Relaxed point defects in Pt3IrAl2 (Pmma)

Each is one defect in a periodic cell, named by the atoms that it adds and removes. Nearby atoms may have rearranged, and its site needn't be the most stable one. Unless it was free, the lattice is the bulk crystal's, which may come from another functional.

One interstitial B atom (Al32BIr16Pt48), relaxed in r2SCAN with the lattice free:
97
Lattice="16.2701 7.9053 0 16.2701 0 -5.4138 -32.5403 0 0" pbc="T T T"
Pt 10.834 3.938 -5.093
Pt 13.576 3.938 -5.093
Pt -5.436 3.965 -5.093
Pt -2.694 3.965 -5.093
Pt 10.844 7.904 -5.056
Pt 13.566 7.904 -5.056
Pt 27.072 7.904 -5.009
Pt 29.878 7.904 -5.009
Al -14.834 1.975 -4.392
Al -9.574 1.975 -4.396
Al 1.444 1.975 -4.396
Al 6.704 1.975 -4.392
Al 1.436 5.928 -4.392
Al 6.696 5.928 -4.396
Al 17.714 5.928 -4.396
Al 22.974 5.928 -4.392
Pt -12.203 1.976 -4.293
Pt 4.073 1.976 -4.293
Pt 4.067 5.927 -4.293
Pt 20.343 5.927 -4.293
Al -4.065 2.024 -3.857
Al 12.205 5.878 -3.857
Ir -7.042 1.98 -3.743
Ir -1.089 1.98 -3.743
Ir 9.235 1.978 -3.743
Al 12.205 2.028 -3.73
Ir 15.175 1.978 -3.743
Ir -7.035 5.925 -3.743
Al -4.065 5.874 -3.73
Ir -1.095 5.925 -3.743
Ir 9.228 5.923 -3.743
Ir 15.182 5.923 -3.743
Pt -13.662 3.943 -3.028
Pt 5.531 3.943 -3.028
Pt -10.739 3.959 -3.028
Pt 2.608 3.959 -3.028
Pt 2.598 7.904 -3.027
Pt 5.509 7.904 -3.023
Pt 18.901 7.904 -3.023
Pt 21.811 7.904 -3.027
Al -16.236 3.947 -2.716
Al 8.106 3.947 -2.716
Al -8.165 3.955 -2.716
Al 0.034 3.955 -2.716
Al 0.013 7.904 -2.713
Al 8.041 7.904 -2.73
Al 16.369 7.904 -2.73
Al 24.397 7.904 -2.713
Pt 10.693 3.925 -2.408
Pt 13.717 3.925 -2.408
Pt -5.578 3.978 -2.408
Pt -2.553 3.978 -2.408
Pt -5.56 7.904 -2.356
Pt -2.57 7.904 -2.356
Pt 10.596 7.904 -2.401
Pt 13.814 7.904 -2.401
Ir -15.126 1.97 -1.683
Ir -9.302 1.985 -1.682
Ir 1.171 1.985 -1.682
Ir 6.995 1.97 -1.683
Ir -15.099 5.917 -1.682
Ir -9.275 5.933 -1.683
Ir 1.145 5.933 -1.683
Ir 6.968 5.917 -1.682
Al -12.21 1.976 -1.642
Al 4.079 1.976 -1.642
Al -12.191 5.926 -1.642
Al 4.06 5.926 -1.642
Pt -4.065 2.052 -1.215
Pt 12.205 5.851 -1.215
Pt -20.335 1.976 -1.126
Pt -4.065 5.926 -1.126
B 12.205 7.904 -1.098
Al -22.997 1.973 -1.032
Al -17.674 1.973 -1.032
Al -6.785 2.01 -1.037
Al -1.346 2.01 -1.037
Al -6.727 5.93 -1.032
Al -1.404 5.93 -1.032
Al 9.486 5.893 -1.037
Al 14.924 5.893 -1.037
Pt -13.553 3.944 -0.337
Pt 5.422 3.944 -0.337
Pt -10.848 3.958 -0.337
Pt 2.717 3.958 -0.337
Pt -13.549 7.904 -0.336
Pt -10.841 7.904 -0.335
Pt 2.71 7.904 -0.335
Pt 5.419 7.904 -0.336
Pt -16.251 3.945 -0.009
Pt 8.12 3.945 -0.009
Pt -8.15 3.957 -0.009
Pt 0.019 3.957 -0.009
Pt -8.138 7.904 -0.011
Pt 0.008 7.904 -0.011
Pt 8.116 7.904 -0.02
Pt 16.294 7.904 -0.02
